Relaxed structures: Zn0.125Cd0.875S0.25Se0.75/GaSb on GaSb(110)

Each layer is strained to the substrate's lattice, and an alloy is one quasirandom cell.

Bulk Zn0.125Cd0.875S0.25Se0.75, strained in its (110) plane (14 Cd, 4 S, 12 Se and 2 Zn atoms), relaxed in r2SCAN+rVV10:
32
Lattice="8.6394 0 0 0 12.218 0 0 0 8.3082" pbc="T T T"
Se 6.504 4.588 1.03
Cd 0.084 6.044 1.007
Se 2.251 10.842 1.022
Se 6.385 10.883 1.038
Zn 4.293 0.037 1.062
Cd 0.021 0.095 1.063
S 2.122 4.464 1.143
Cd 4.224 5.948 1.062
Se 4.192 1.584 3.005
Zn 2.095 3.026 3.03
S 0.138 1.669 3.092
Cd 6.526 2.943 3.092
Se 4.316 7.634 3.103
Se 0.008 7.673 3.093
Cd 2.178 9.191 3.085
Cd 6.466 9.192 3.083
Se 2.133 4.449 5.087
Cd 4.303 0.013 5.162
Cd 0.037 0.139 5.153
Se 6.507 4.55 5.196
Cd 4.291 6.003 5.184
Cd 0.03 6.106 5.236
Se 2.127 10.735 5.213
Se 6.526 10.771 5.206
S 0.015 1.557 7.275
Cd 6.517 2.937 7.287
Cd 2.122 3.003 7.333
S 0.012 7.639 7.301
Se 4.307 7.61 7.294
Cd 2.113 9.119 7.305
Cd 6.526 9.129 7.315
Se 4.305 1.478 7.374

A superlattice of the two layers (28 Cd, 32 Ga, 8 S, 32 Sb, 24 Se and 4 Zn atoms), relaxed in r2SCAN:
128
Lattice="8.6394 0 0 0 12.218 0 0 0 33.8952" pbc="T T T"
Se 6.482 4.428 0.964
Cd 0.102 5.901 0.962
Cd 4.207 5.882 0.952
Se 2.263 10.676 0.96
Se 6.369 10.706 1.002
Cd 0.016 12.189 1.032
Zn 4.293 12.164 0.987
S 2.145 4.278 1.088
Se 4.191 1.382 3.012
Cd 6.524 2.737 3.025
Zn 2.098 2.809 2.996
Cd 2.175 8.968 3.019
Cd 6.466 8.963 3.034
S 0.137 1.47 3.125
Se 4.313 7.423 3.117
Se 0.007 7.455 3.125
Se 2.133 4.252 5.043
Se 6.508 4.343 5.142
Cd 4.294 5.798 5.2
Se 2.128 10.523 5.152
Se 6.528 10.563 5.152
Cd 4.305 12.02 5.164
Cd 0.039 12.151 5.18
Cd 0.028 5.902 5.268
S 0.013 1.359 7.29
Cd 2.121 2.807 7.289
Cd 6.517 2.751 7.251
S 0.014 7.443 7.319
Se 4.309 7.409 7.303
Cd 2.116 8.924 7.262
Cd 6.527 8.932 7.273
Se 4.306 1.28 7.362
Se 6.504 4.391 9.318
Cd 0.083 5.855 9.345
Se 2.254 10.635 9.304
Se 6.386 10.677 9.311
S 2.124 4.269 9.408
Cd 4.226 5.763 9.397
Cd 0.023 12.108 9.384
Zn 4.293 12.055 9.353
Se 4.19 1.377 11.296
Zn 2.096 2.823 11.282
S 0.141 1.461 11.419
Cd 6.526 2.735 11.371
Se 0.012 7.478 11.438
Cd 2.184 9 11.38
Cd 6.465 8.992 11.357
Se 4.317 7.429 11.459
Se 2.134 4.243 13.318
Se 6.517 4.326 13.488
Cd 4.3 5.768 13.535
Se 2.132 10.536 13.517
Se 6.53 10.591 13.465
Cd 4.305 12.033 13.465
Cd 0.044 12.16 13.496
Cd 0.031 5.875 13.562
Se 4.322 1.391 15.632
Cd 2.098 2.91 15.635
S 0.001 7.441 15.638
Se 4.324 7.474 15.605
Cd 6.554 9.016 15.632
S 0.009 1.366 15.666
Cd 6.553 2.889 15.722
Cd 2.092 8.99 15.688
Ga 0.002 0.148 17.69
Ga 4.322 0.096 17.736
Sb 2.146 4.742 17.711
Ga 4.319 6.225 17.74
Ga 0.002 6.273 17.697
Sb 2.145 10.838 17.74
Sb 6.497 10.833 17.721
Sb 6.495 4.75 17.753
Sb 4.321 1.734 19.832
Sb 8.638 1.734 19.826
Sb 0.002 7.849 19.837
Sb 4.319 7.851 19.838
Ga 2.154 3.266 19.892
Ga 6.484 3.268 19.917
Ga 2.155 9.381 19.918
Ga 6.486 9.379 19.907
Ga -0.001 0.198 21.989
Ga 4.319 0.208 22.003
Ga 0 6.303 21.995
Ga 4.318 6.313 21.997
Sb 2.162 4.779 22.057
Sb 6.476 4.784 22.067
Sb 2.162 10.897 22.065
Sb 6.476 10.895 22.061
Sb 4.318 1.726 24.174
Sb 8.638 1.727 24.156
Ga 6.477 3.249 24.214
Ga 2.158 3.252 24.22
Sb -0.001 7.835 24.163
Sb 4.316 7.835 24.164
Ga 2.158 9.362 24.211
Ga 6.477 9.361 24.214
Ga 4.317 0.2 26.335
Ga 8.638 0.202 26.315
Ga 0 6.304 26.321
Ga 4.316 6.3 26.315
Sb 2.156 4.775 26.386
Sb 6.479 4.781 26.361
Sb 2.156 10.892 26.362
Sb 6.48 10.891 26.371
Sb 4.318 1.737 28.492
Sb 8.634 1.727 28.474
Ga 6.481 3.261 28.526
Sb 4.316 7.834 28.463
Sb 8.636 7.82 28.485
Ga 2.152 9.35 28.51
Ga 6.481 9.353 28.528
Ga 2.151 3.258 28.571
Ga 4.317 0.205 30.637
Ga 8.638 0.195 30.618
Ga 4.316 6.326 30.619
Sb 6.472 4.793 30.684
Ga -0.001 6.33 30.668
Sb 2.161 10.895 30.653
Sb 6.474 10.884 30.69
Sb 2.163 4.788 30.753
Sb 8.636 1.688 32.774
Ga 6.454 3.144 32.756
Sb 0.009 7.818 32.845
Sb 4.304 7.772 32.81
Ga 2.178 9.32 32.771
Ga 6.455 9.309 32.829
Sb 4.315 1.607 32.859
Ga 2.176 3.158 32.876
